Relaxed structures from a DFT study of these cases:
- tetrakis(dimethylamido)hafnium adsorbed on a full inhibitor layer of hexamethyldisilazane (bound by SiMe3(NHSiMe3) + H* → SiC3H9* + SiC3H11N; 2.5 per nm²) on amorphous HfO2 with 6.7 OH per nm²
- the reaction Hf(NMe2)4 → HfC8H24N4(H)* (in which the surface's O-H bond parts, with what it took from the surface in brackets; Hf(NMe2)4 = tetrakis(dimethylamido)hafnium) at a full inhibitor layer of hexamethyldisilazane (bound by SiMe3(NHSiMe3) + H* → SiC3H9* + SiC3H11N; 2.5 per nm²) on amorphous HfO2 with 6.7 OH per nm²
- the reaction O-H* + Hf(NMe2)4 → O-Hf(NMe2)3* + HNMe2 (Hf(NMe2)4 = tetrakis(dimethylamido)hafnium) at a full inhibitor layer of hexamethyldisilazane (bound by SiMe3(NHSiMe3) + H* → SiC3H9* + SiC3H11N; 2.5 per nm²) on amorphous HfO2 with 6.7 OH per nm²
- the reaction O-[C3H9Si]* + Hf(NMe2)4 → O-Hf(NMe2)3* + [C3H9Si]NMe2 (Hf(NMe2)4 = tetrakis(dimethylamido)hafnium) at a full inhibitor layer of hexamethyldisilazane (bound by SiMe3(NHSiMe3) + H* → SiC3H9* + SiC3H11N; 2.5 per nm²) on amorphous HfO2 with 6.7 OH per nm²
- tetrakis(dimethylamido)hafnium adsorbed on a full inhibitor layer of hexamethyldisilazane (bound by SiMe3(NHSiMe3) + H* → SiC3H9* + SiC3H11N; 2.5 per nm²), less one molecule per cell, on amorphous HfO2 with 6.7 OH per nm²
- the reaction O-H* + Hf(NMe2)4 → O-Hf(NMe2)3* + HNMe2 (Hf(NMe2)4 = tetrakis(dimethylamido)hafnium) at a full inhibitor layer of hexamethyldisilazane (bound by SiMe3(NHSiMe3) + H* → SiC3H9* + SiC3H11N; 2.5 per nm²), less one molecule per cell, on amorphous HfO2 with 6.7 OH per nm²
- the reaction Hf(NMe2)4 → HfC8H24N4(H)* (in which the surface's O-H bond parts, with what it took from the surface in brackets; Hf(NMe2)4 = tetrakis(dimethylamido)hafnium) at a full inhibitor layer of hexamethyldisilazane (bound by SiMe3(NHSiMe3) + H* → SiC3H9* + SiC3H11N; 2.5 per nm²), less one molecule per cell, on amorphous HfO2 with 6.7 OH per nm²
- the reaction O-[C3H9Si]* + Hf(NMe2)4 → O-Hf(NMe2)3* + [C3H9Si]NMe2 (Hf(NMe2)4 = tetrakis(dimethylamido)hafnium) at a full inhibitor layer of hexamethyldisilazane (bound by SiMe3(NHSiMe3) + H* → SiC3H9* + SiC3H11N; 2.5 per nm²), less one molecule per cell, on amorphous HfO2 with 6.7 OH per nm²

They can include metastable forms and reference structures, such as a clean host or a free molecule. Learned potentials proposed many of the starting structures, and made any amorphous part.

A slab (C15H55Hf29N3O63Si3), relaxed in r2SCAN+rVV10 with the first 49 atoms held:
168
Lattice="11.0452 0 0 -0.3012 10.8186 0 0 0 32.5" pbc="T T F"
H 3.936 6.808 6
O 4.147 7.473 6.655
H 0.503 1.544 7.021
H 2.618 3.776 7.005
O 1.034 0.885 7.479
O 1.971 3.436 7.627
H 6.892 8.544 7.691
O 1.544 9.102 7.869
O 9.528 8.735 8.066
Hf 3.057 7.979 8.209
H 4.377 10.627 8.22
O 2.018 6.307 8.3
O 4.565 9.685 8.312
O 6.901 8.257 8.61
Hf -0.088 9.996 8.559
O 10.165 4.413 8.75
Hf 2.333 1.742 8.914
O 4.261 1.958 8.916
Hf 1.026 4.792 8.981
H 6.879 6.044 8.958
O 9.872 0.572 9.287
O 6.962 5.309 9.578
O 7.571 2.533 9.751
Hf 8.725 8.243 9.782
O 1.72 0.124 9.932
Hf 5.617 9.168 10.042
O 1.548 3.061 10.13
Hf 8.717 4.309 10.109
O 3.958 7.954 10.117
Hf 5.618 2.347 10.356
O 9.403 6.454 10.389
O 10.53 9.066 10.431
O 5.564 0.263 10.567
Hf 8.797 1.012 10.78
O 7.66 9.826 10.836
O 0.983 5.385 10.872
O 5.046 4.194 10.951
O 6.887 7.56 10.973
O 9.74 2.813 11.216
Hf 6.206 5.764 11.69
O 1.466 8.172 11.661
Hf 0.733 10.249 11.7
Hf -0.152 6.857 11.828
Hf 0.517 3.438 11.92
O 7.726 4.499 11.956
O 4.279 2.079 12.061
O 6.846 1.814 12.203
Hf 3.387 7.977 12.179
O 5.192 9.052 12.168
O 9.967 0.184 12.25
O 0.995 1.505 12.356
O 4.142 6.119 12.377
Hf 5.188 0.309 12.638
O 10.29 5.041 12.598
O 2.778 10.193 12.56
Hf 4.03 3.932 12.773
O 9.374 8.111 12.775
Hf 7.35 8.679 12.776
O 2.073 4.086 13.234
O 6.717 6.88 13.46
O 6.669 10.458 13.542
Hf 7.458 3.171 13.604
O 5.784 4.328 13.561
O 0.419 9.904 13.73
O 0.375 6.925 13.892
Hf 10.719 1.044 13.979
O -0.084 3.13 14.213
O 2.998 8.14 14.249
O 8.804 1.715 14.304
O 4.419 0.195 14.518
Hf 10.308 5.162 14.57
Hf 10.072 8.592 14.723
Hf 2.247 10.137 14.728
O 3.835 3 14.83
O 8.344 4.656 14.84
O 7.907 8.734 14.862
O 1.538 1.193 15.035
O 6.466 1.947 14.988
Hf 1.846 3.216 15.142
H 5.558 4.891 15.136
Hf 7.838 0.155 15.213
Hf 7.433 6.548 15.386
O 9.564 10.521 15.385
Hf 1.874 6.989 15.451
O 9.518 6.806 15.58
O 0.971 5.065 15.66
O 0.965 8.687 15.912
Hf 4.807 1.572 15.962
O 5.771 5.369 15.969
O 3.377 0.063 16.66
O 3.233 6.335 16.677
O 6.461 0.206 16.81
H 10.545 2.325 16.841
O 2.556 3.418 17.142
O 7.159 7.341 17.138
H 0.509 0.953 17.321
H 4.74 8.453 17.252
H 2.818 0.078 17.443
C 0.125 1.92 17.647
O 5.103 2.922 17.555
H 8.366 3.875 17.624
Hf 4.287 4.947 17.623
H 6.681 6.789 17.786
H 6.023 2.965 17.853
H 8.35 9.166 17.937
H 10.565 4.719 18.235
Si 1.41 3.116 18.329
H 1.672 7.64 18.32
C 4.892 8.842 18.259
Si 6.128 10.234 18.305
H 10.48 1.735 18.476
H 7.612 2.536 18.501
H 1.04 5.549 18.508
C 8.09 3.514 18.621
O 5.957 5.456 18.643
H 3.927 9.182 18.646
C 7.907 9.825 18.684
C 0.467 4.664 18.774
H 8.493 10.747 18.761
H 5.226 8.009 18.879
H 0.069 8.139 18.912
H 1.432 9.268 18.946
H 8.834 6.562 19.101
C 1.152 8.21 19.093
H 9.016 3.311 19.165
H 4.886 1.057 19.418
O 3.389 5.196 19.355
H 2.504 1.214 19.48
C 5.84 0.578 19.645
Si 7.137 4.831 19.584
H 7.987 9.307 19.644
C 2.201 2.227 19.763
H 0.245 4.708 19.844
H 6.557 1.357 19.903
C 8.388 6.148 20.009
H 3.074 2.753 20.147
N 1.532 7.741 20.402
H 5.386 10.791 20.546
H 1.479 2.129 20.579
H 9.19 5.726 20.619
H 7.945 6.974 20.567
H 5.633 7.161 20.685
H 5.653 3.299 20.836
Hf 2.724 6.172 20.909
C 6.397 4.052 21.112
H 1.429 9.635 21.346
H -0.059 8.671 21.444
C 1.041 8.61 21.452
H 7.157 3.558 21.724
H 5.891 4.796 21.732
C 5.436 7.437 21.723
H 5.467 8.537 21.794
H 10.85 6.017 22.135
N 1.642 5.017 22.193
N 4.174 6.892 22.165
H 10.712 4.262 22.346
H 6.275 7.053 22.326
H 1.342 8.244 22.439
H 3.357 3.846 22.547
C 0.267 5.15 22.61
H 1.83 2.97 22.729
C 2.32 3.942 22.888
C 3.96 7.148 23.575
H 0.183 5.275 23.7
H 3.937 8.226 23.8
H 3.015 6.713 23.907
H 2.349 4.119 23.974
H 4.765 6.71 24.186

A slab (C9H38Hf28O63Si3), relaxed in r2SCAN+rVV10 with the first 49 atoms held:
141
Lattice="11.0452 0 0 -0.3012 10.8186 0 0 0 30" pbc="T T F"
H 3.936 6.808 6
O 4.147 7.473 6.655
H 0.503 1.544 7.021
H 2.618 3.776 7.005
O 1.034 0.885 7.479
O 1.971 3.436 7.627
H 6.892 8.544 7.691
O 1.544 9.102 7.87
O 9.528 8.735 8.066
Hf 3.057 7.979 8.209
H 4.377 10.627 8.22
O 2.018 6.307 8.3
O 4.565 9.685 8.312
O 6.901 8.257 8.61
Hf -0.088 9.996 8.559
O 10.165 4.413 8.75
Hf 2.333 1.742 8.914
O 4.261 1.958 8.916
Hf 1.026 4.792 8.981
H 6.879 6.044 8.958
O 9.872 0.572 9.287
O 6.962 5.309 9.578
O 7.571 2.533 9.751
Hf 8.725 8.243 9.782
O 1.72 0.124 9.932
Hf 5.617 9.168 10.042
O 1.548 3.061 10.13
Hf 8.717 4.309 10.109
O 3.958 7.954 10.117
Hf 5.618 2.347 10.356
O 9.403 6.454 10.389
O 10.53 9.066 10.431
O 5.564 0.263 10.567
Hf 8.797 1.012 10.78
O 7.66 9.826 10.836
O 0.983 5.385 10.872
O 5.046 4.194 10.951
O 6.887 7.56 10.973
O 9.74 2.813 11.216
Hf 6.206 5.764 11.69
O 1.466 8.172 11.661
Hf 0.733 10.249 11.7
Hf -0.152 6.857 11.828
Hf 0.517 3.438 11.92
O 7.726 4.499 11.956
O 4.279 2.079 12.061
O 6.846 1.814 12.203
Hf 3.387 7.977 12.179
O 5.192 9.052 12.168
O 9.961 0.181 12.265
O 0.993 1.492 12.349
O 4.172 6.122 12.346
Hf 5.175 0.304 12.643
O 10.288 5.045 12.597
O 2.785 10.195 12.567
Hf 4.037 3.957 12.811
O 9.404 8.103 12.798
Hf 7.379 8.695 12.752
O 2.068 4.002 13.154
O 6.738 6.892 13.468
O 6.707 10.463 13.493
Hf 7.49 3.144 13.582
O 5.809 4.311 13.587
O 0.44 9.914 13.733
O 0.383 6.883 13.922
Hf 10.778 1.069 13.994
O -0.067 3.162 14.206
O 2.995 8.108 14.244
O 8.85 1.739 14.311
O 4.497 0.022 14.555
Hf 10.236 5.16 14.582
O 8.294 4.695 14.828
Hf 10.137 8.61 14.752
Hf 2.249 10.082 14.759
O 6.484 1.886 14.939
O 3.864 2.802 14.854
H 5.764 4.862 14.928
O 7.934 8.764 14.859
O 1.545 1.241 15.081
Hf 1.861 3.344 15.111
O 3.215 5.235 15.132
Hf 7.89 0.149 15.169
Hf 7.442 6.663 15.373
Hf 1.899 6.828 15.382
O 9.611 10.533 15.398
O 9.479 6.842 15.625
O 0.761 5.044 15.817
Hf 4.845 1.454 15.932
O 5.86 5.299 15.854
O 0.988 8.645 15.87
O 3.376 0.001 16.683
O 6.653 0.216 16.848
Hf 4.18 4.861 16.894
O 6.749 7.488 17.024
O 2.539 3.454 17.169
O 2.922 6.593 17.215
H -0.005 1.625 17.268
H 2.74 0.151 17.389
H 10.373 3.272 17.403
O 5.106 2.957 17.45
H 6.113 7.014 17.577
H 6.008 3.047 17.78
C 10.954 2.502 17.918
H 8.327 8.77 17.941
H 3.034 7.13 18.002
H 7.638 4.142 18.085
H 9.129 10.355 18.09
Si 6.689 10.585 18.424
Si 1.581 3.115 18.489
O 5.009 5.672 18.545
C 8.336 9.713 18.488
H 8.239 5.71 18.578
H 5.079 8.703 18.603
H 10.38 2.194 18.798
C 7.729 4.813 18.944
H 0.906 5.443 18.919
H 4.324 10.262 18.948
H 7.954 1.984 18.98
C 5.223 9.661 19.102
H 2.004 0.766 19.243
H 3.478 1.746 19.34
C 7.215 1.321 19.437
C 2.397 1.756 19.493
C 1.4 4.664 19.504
H 8.594 9.501 19.531
H 6.29 1.88 19.578
H 8.389 4.331 19.671
Si 6.103 5.35 19.726
H 2.371 5.048 19.831
H 6.954 7.644 20.11
H 5.33 9.487 20.175
H 7.587 1.063 20.433
H 4.871 3.27 20.356
H 0.801 4.474 20.399
H 2.218 1.9 20.562
C 6.499 6.87 20.73
C 5.361 4.086 20.889
H 5.61 7.288 21.206
H 4.6 4.572 21.507
H 7.211 6.614 21.521
H 6.105 3.652 21.561

A slab (C17H62Hf29N4O63Si3), relaxed in r2SCAN+rVV10 with the first 49 atoms held:
178
Lattice="11.0452 0 0 -0.3012 10.8186 0 0 0 32.5" pbc="T T F"
H 3.936 6.808 6
O 4.147 7.473 6.655
H 0.503 1.544 7.021
H 2.618 3.776 7.005
O 1.034 0.885 7.479
O 1.971 3.436 7.627
H 6.892 8.544 7.691
O 1.544 9.102 7.869
O 9.528 8.735 8.066
Hf 3.057 7.979 8.209
H 4.377 10.627 8.22
O 2.018 6.307 8.3
O 4.565 9.685 8.312
O 6.901 8.257 8.61
Hf -0.088 9.996 8.559
O 10.165 4.413 8.75
Hf 2.333 1.742 8.914
O 4.261 1.958 8.916
Hf 1.026 4.792 8.981
H 6.879 6.044 8.958
O 9.872 0.572 9.287
O 6.962 5.309 9.578
O 7.571 2.533 9.751
Hf 8.725 8.243 9.782
O 1.72 0.124 9.932
Hf 5.617 9.168 10.042
O 1.548 3.061 10.13
Hf 8.717 4.309 10.109
O 3.958 7.954 10.117
Hf 5.618 2.347 10.356
O 9.403 6.454 10.389
O 10.53 9.066 10.431
O 5.564 0.263 10.567
Hf 8.797 1.012 10.78
O 7.66 9.826 10.836
O 0.983 5.385 10.872
O 5.046 4.194 10.951
O 6.887 7.56 10.973
O 9.74 2.813 11.216
Hf 6.206 5.764 11.69
O 1.466 8.172 11.661
Hf 0.733 10.249 11.7
Hf -0.152 6.857 11.828
Hf 0.517 3.438 11.92
O 7.726 4.499 11.956
O 4.279 2.079 12.061
O 6.846 1.814 12.203
Hf 3.387 7.977 12.179
O 5.192 9.052 12.168
O 9.97 0.18 12.262
O 4.178 6.13 12.343
O 1.002 1.492 12.36
Hf 5.181 0.309 12.641
O 10.279 5.044 12.59
O 2.786 10.192 12.578
Hf 7.379 8.688 12.75
Hf 4.038 3.96 12.817
O 9.403 8.103 12.795
O 2.06 4.029 13.128
O 6.745 6.887 13.464
O 6.726 10.468 13.479
Hf 7.482 3.163 13.583
O 5.806 4.319 13.609
O 0.45 9.914 13.732
O 0.381 6.88 13.927
Hf 10.778 1.067 13.996
O -0.064 3.165 14.193
O 8.853 1.748 14.318
O 3.008 8.101 14.265
Hf 10.25 5.175 14.574
O 4.226 10.797 14.56
O 3.825 2.729 14.728
Hf 10.155 8.597 14.738
Hf 2.272 10.056 14.733
O 8.295 4.719 14.838
O 7.926 8.75 14.863
O 6.498 1.894 14.951
H 5.667 4.989 14.975
O 1.526 1.238 15.1
Hf 1.869 3.341 15.069
O 3.24 5.175 15.099
Hf 7.884 0.153 15.156
Hf 7.464 6.671 15.375
O 9.603 10.522 15.397
Hf 1.96 6.785 15.457
O 9.503 6.848 15.649
O 0.762 5.025 15.82
Hf 4.817 1.493 15.886
O 5.782 5.451 15.872
O 0.981 8.64 15.871
O 3.333 0.101 16.695
O 6.592 0.164 16.81
Hf 4.096 5.006 16.976
H 2.572 0.515 17.113
O 2.525 3.448 17.141
O 6.976 7.423 17.148
H 10.507 2.484 17.179
O 2.854 6.561 17.267
H 0.374 1 17.409
O 5.04 2.989 17.386
H 6.24 7.035 17.636
H 5.952 3.11 17.674
H 7.67 3.71 17.657
H 1.029 9.559 17.817
C 0.117 1.951 17.879
H 10.7 7.556 17.937
H 4.674 8.765 17.865
H 8.447 5.232 17.994
H 8.435 8.942 18.008
H 8.937 10.632 18.263
Si 1.554 3.026 18.404
H 0.154 4.982 18.382
Si 6.471 10.41 18.353
C 7.917 4.399 18.469
O 5.194 5.528 18.648
H 1.877 7.462 18.627
C 8.237 9.851 18.575
H 10.561 1.744 18.772
C 5.15 9.156 18.766
C 1.422 9.447 18.831
H 2.476 9.71 18.823
C -0.152 7.641 19.01
H 8.636 3.892 19.121
C 0.811 4.555 19.142
H 3.004 1.198 19.281
N 1.262 8.032 19.252
H 5.534 8.305 19.33
H 7.281 1.817 19.359
H 1.573 5.299 19.376
H 10.248 8.417 19.415
H 4.379 9.632 19.375
C 6.551 1.022 19.536
H 5.556 1.462 19.452
Si 6.521 5.141 19.508
H 10.665 6.692 19.488
H 0.862 10.094 19.516
H 7.716 7.326 19.594
H 8.417 9.65 19.637
C 2.606 2.14 19.664
H 3.467 2.758 19.929
H 0.227 4.35 20.044
C 7.346 6.61 20.328
H 6.681 0.687 20.57
H 2.038 1.934 20.577
H 5.372 3.237 20.717
H 3.59 6.158 20.946
H 8.198 6.226 20.899
C 6.086 4.023 20.957
H 6.691 7.129 21.032
H 4.33 0.031 21.141
H 2.853 4.578 21.149
H 2.288 10.723 21.35
H 6.983 3.537 21.351
Hf 1.681 8.018 21.455
C 3.051 5.523 21.667
H 9.126 8.571 21.661
H 5.667 4.628 21.765
H 10.131 7.133 21.772
H 5.457 8.966 21.807
C 3.248 10.444 21.796
N 3.358 9.003 21.937
N 1.82 6.146 22.129
C 9.932 8.104 22.24
N 0.085 8.929 22.268
H 10.115 10.777 22.275
H 0.756 4.361 22.465
H 3.73 5.317 22.503
C 4.648 8.618 22.463
H 4.726 7.535 22.553
H 3.622 0.136 22.767
H 1.027 0.005 22.91
C -0.181 10.222 22.858
C 1.06 5.275 22.993
H 9.554 7.906 23.253
H 0.163 5.776 23.357
H 4.815 9.056 23.457
H 1.654 4.968 23.864
H 10.472 10.118 23.879

A slab (C17H62Hf29N4O63Si3), relaxed in r2SCAN+rVV10 with the first 49 atoms held:
178
Lattice="11.0452 0 0 -0.3012 10.8186 0 0 0 32.5" pbc="T T F"
H 3.936 6.808 6
O 4.147 7.473 6.655
H 0.503 1.544 7.021
H 2.618 3.776 7.005
O 1.034 0.885 7.479
O 1.971 3.436 7.627
H 6.892 8.544 7.691
O 1.544 9.102 7.869
O 9.528 8.735 8.066
Hf 3.057 7.979 8.209
H 4.377 10.627 8.22
O 2.018 6.307 8.3
O 4.565 9.685 8.312
O 6.901 8.257 8.61
Hf -0.088 9.996 8.559
O 10.165 4.413 8.75
Hf 2.333 1.742 8.914
O 4.261 1.958 8.916
Hf 1.026 4.792 8.981
H 6.879 6.044 8.958
O 9.872 0.572 9.287
O 6.962 5.309 9.578
O 7.571 2.533 9.751
Hf 8.725 8.243 9.782
O 1.72 0.124 9.932
Hf 5.617 9.168 10.042
O 1.548 3.061 10.13
Hf 8.717 4.309 10.109
O 3.958 7.954 10.117
Hf 5.618 2.347 10.356
O 9.403 6.454 10.389
O 10.53 9.066 10.431
O 5.564 0.263 10.567
Hf 8.797 1.012 10.78
O 7.66 9.826 10.836
O 0.983 5.385 10.872
O 5.046 4.194 10.951
O 6.887 7.56 10.973
O 9.74 2.813 11.216
Hf 6.206 5.764 11.69
O 1.466 8.172 11.661
Hf 0.733 10.249 11.7
Hf -0.152 6.857 11.828
Hf 0.517 3.438 11.92
O 7.726 4.499 11.956
O 4.279 2.079 12.061
O 6.846 1.814 12.203
Hf 3.387 7.977 12.179
O 5.192 9.052 12.168
O 9.968 0.179 12.263
O 4.182 6.131 12.346
O 1.002 1.491 12.353
Hf 5.184 0.31 12.646
O 10.28 5.045 12.598
O 2.789 10.193 12.582
Hf 7.382 8.69 12.746
Hf 4.04 3.959 12.818
O 9.405 8.103 12.791
O 2.062 4.022 13.127
O 6.749 6.889 13.473
O 6.728 10.467 13.467
Hf 7.481 3.164 13.581
O 5.806 4.322 13.615
O 0.452 9.913 13.729
O 0.37 6.879 13.937
Hf 10.782 1.068 13.992
O -0.064 3.165 14.192
O 8.857 1.755 14.318
O 3.008 8.096 14.26
Hf 10.238 5.174 14.584
O 4.236 10.79 14.569
O 3.827 2.726 14.726
Hf 10.156 8.597 14.737
Hf 2.274 10.056 14.733
O 6.482 1.882 14.92
O 8.285 4.718 14.85
O 7.936 8.761 14.854
H 5.691 4.955 15.006
Hf 7.899 0.153 15.141
O 1.533 1.238 15.087
Hf 1.866 3.337 15.067
O 3.236 5.17 15.093
Hf 7.44 6.693 15.385
Hf 1.958 6.781 15.447
O 9.615 10.527 15.391
O 9.482 6.853 15.659
O 0.758 5.013 15.825
Hf 4.817 1.499 15.884
O 5.795 5.423 15.902
O 0.987 8.646 15.867
O 3.352 0.089 16.693
O 6.722 0.235 16.848
Hf 4.083 4.988 16.973
O 2.565 3.399 17.143
O 6.809 7.547 17.078
H 2.61 0.456 17.184
H 10.605 2.269 17.272
O 2.827 6.543 17.257
H 0.559 0.84 17.43
O 5.126 3.011 17.357
H 6.064 3.198 17.479
H 6.104 7.125 17.581
H -0.104 7.432 17.814
H 1.459 9.329 17.826
C 0.27 1.762 17.937
H 9.212 10.221 17.923
H 7.801 4.356 18.009
H 8.267 8.741 18.195
Si 1.655 2.915 18.434
H 0.205 4.838 18.42
Si 6.841 10.753 18.415
H 8.308 5.967 18.477
C 8.418 9.769 18.526
O 5.03 5.529 18.701
H 2 7.218 18.7
H 10.761 1.495 18.844
H 8.34 2.072 18.754
H 5.104 9.026 18.755
C 7.896 5.031 18.865
C -0.027 7.533 18.899
C 1.706 9.211 18.883
H 2.769 9.394 19.027
C 0.853 4.407 19.185
H 10.387 8.362 19.21
H 4.545 10.645 19.204
H 3.166 1.135 19.314
C 7.519 1.557 19.261
H 6.661 2.226 19.276
N 1.378 7.822 19.295
C 5.389 9.952 19.257
H 10.669 6.614 19.362
H 8.626 4.584 19.547
H 1.595 5.158 19.459
H 1.108 9.918 19.47
H 8.757 9.78 19.569
C 2.776 2.089 19.675
Si 6.27 5.39 19.74
H 3.637 2.728 19.884
H 0.252 4.167 20.066
H 6.959 7.758 20.071
H 7.827 1.396 20.3
H 5.59 9.736 20.309
H 2.247 1.908 20.616
H 5.509 3.169 20.701
C 6.481 6.993 20.686
H 5.504 7.377 20.988
C 5.949 4.095 21.071
H 3.415 5.977 21.298
H 8.905 8.411 21.303
H 2.654 4.397 21.4
H 2.193 10.564 21.372
H 9.86 6.948 21.517
Hf 1.479 7.823 21.525
H 6.893 3.832 21.559
H 7.076 6.846 21.592
H 3.935 10.645 21.581
H 5.288 4.494 21.843
C 2.797 5.336 21.948
C 9.636 7.926 21.96
C 3.009 10.287 22.046
H 9.85 10.593 22.02
N -0.208 8.733 22.115
N 1.532 5.973 22.273
N 3.039 8.85 22.268
H 0.41 4.203 22.495
C 10.529 10.03 22.676
H 3.386 5.122 22.85
H 5.087 8.802 22.772
H 0.389 10.62 22.817
H 9.151 7.743 22.928
H 3.164 0.019 22.986
C 0.664 5.118 23.047
C 4.115 8.475 23.161
H 10.782 5.634 23.299
H 4.153 7.393 23.291
H 10.035 9.933 23.652
H 1.146 4.811 23.986
H 3.982 8.933 24.151

A slab (C9H38Hf28O63Si3), relaxed in r2SCAN+rVV10 with the first 49 atoms held:
141
Lattice="11.0452 0 0 -0.3012 10.8186 0 0 0 30" pbc="T T F"
H 3.936 6.808 6
O 4.147 7.473 6.655
H 0.503 1.544 7.021
H 2.618 3.776 7.005
O 1.034 0.885 7.479
O 1.971 3.436 7.627
H 6.892 8.544 7.691
O 1.544 9.102 7.87
O 9.528 8.735 8.066
Hf 3.057 7.979 8.209
H 4.377 10.627 8.22
O 2.018 6.307 8.3
O 4.565 9.685 8.312
O 6.901 8.257 8.61
Hf -0.088 9.996 8.559
O 10.165 4.413 8.75
Hf 2.333 1.742 8.914
O 4.261 1.958 8.916
Hf 1.026 4.792 8.981
H 6.879 6.044 8.958
O 9.872 0.572 9.287
O 6.962 5.309 9.578
O 7.571 2.533 9.751
Hf 8.725 8.243 9.782
O 1.72 0.124 9.932
Hf 5.617 9.168 10.042
O 1.548 3.061 10.13
Hf 8.717 4.309 10.109
O 3.958 7.954 10.117
Hf 5.618 2.347 10.356
O 9.403 6.454 10.389
O 10.53 9.066 10.431
O 5.564 0.263 10.567
Hf 8.797 1.012 10.78
O 7.66 9.826 10.836
O 0.983 5.385 10.872
O 5.046 4.194 10.951
O 6.887 7.56 10.973
O 9.74 2.813 11.216
Hf 6.206 5.764 11.69
O 1.466 8.172 11.661
Hf 0.733 10.249 11.7
Hf -0.152 6.857 11.828
Hf 0.517 3.438 11.92
O 7.726 4.499 11.956
O 4.279 2.079 12.061
O 6.846 1.814 12.203
Hf 3.387 7.977 12.179
O 5.192 9.052 12.168
O 9.969 0.183 12.262
O 4.183 6.126 12.348
O 0.999 1.495 12.35
Hf 5.17 0.303 12.64
O 10.289 5.047 12.603
O 2.786 10.195 12.567
Hf 7.386 8.704 12.745
Hf 4.041 3.955 12.816
O 9.403 8.107 12.795
O 2.07 4.016 13.152
O 6.755 6.888 13.473
O 6.712 10.471 13.472
Hf 7.49 3.15 13.58
O 5.809 4.308 13.605
O 0.442 9.913 13.733
O 0.369 6.89 13.932
Hf 10.794 1.073 13.998
O -0.054 3.167 14.215
O 2.992 8.104 14.239
O 8.864 1.75 14.293
O 4.51 -0.001 14.557
Hf 10.226 5.165 14.59
O 3.856 2.777 14.813
O 8.294 4.681 14.83
Hf 10.136 8.607 14.754
O 7.928 8.781 14.85
Hf 2.25 10.076 14.759
O 6.496 1.877 14.956
H 5.796 4.796 15.003
Hf 7.903 0.163 15.14
O 1.561 1.24 15.077
Hf 1.872 3.359 15.114
O 3.216 5.227 15.149
Hf 7.396 6.672 15.367
Hf 1.908 6.821 15.385
O 9.616 10.538 15.399
O 9.436 6.849 15.628
O 0.753 5.051 15.827
Hf 4.827 1.462 15.914
O 5.899 5.246 15.916
O 0.984 8.644 15.87
O 3.088 10.809 16.688
O 6.702 0.136 16.842
H 6.351 8.534 16.836
O 6.467 7.581 16.876
Hf 4.191 4.884 16.95
O 2.567 3.473 17.169
O 2.95 6.64 17.201
H 10.479 2.875 17.271
H 2.756 0.126 17.399
H 0.311 1.34 17.389
O 5.133 2.937 17.416
H 6.05 3.062 17.687
C 0.072 2.266 17.92
H 3.032 7.16 18.002
H 7.583 4.523 18.089
H 9.133 10.093 18.104
H 8.076 8.678 18.242
H 8.252 2.209 18.366
Si 7.105 0.004 18.458
Si 1.592 3.188 18.493
H 0.591 5.443 18.591
H 8.027 6.155 18.564
C 8.266 9.679 18.632
O 4.778 5.458 18.747
H 10.521 2.002 18.796
C 7.655 5.2 18.945
H 4.847 9.371 18.932
C 7.645 1.674 19.101
H 4.811 0.259 19.245
C 1.113 4.795 19.297
C 5.261 10.291 19.349
H 2.699 1.117 19.357
H 6.805 2.308 19.383
H 8.411 4.792 19.621
C 2.535 2.138 19.71
H 1.993 5.326 19.67
H 8.544 9.586 19.686
Si 6.013 5.496 19.817
H 3.513 2.579 19.916
H 6.387 7.922 19.934
H 8.26 1.557 19.997
H 0.451 4.61 20.147
H 5.437 10.137 20.415
H 1.993 2.068 20.657
C 6.132 7.153 20.661
H 5.556 3.205 20.759
C 5.687 4.216 21.147
H 5.196 7.435 21.148
H 6.916 7.139 21.424
H 4.77 4.476 21.684
H 6.5 4.188 21.877
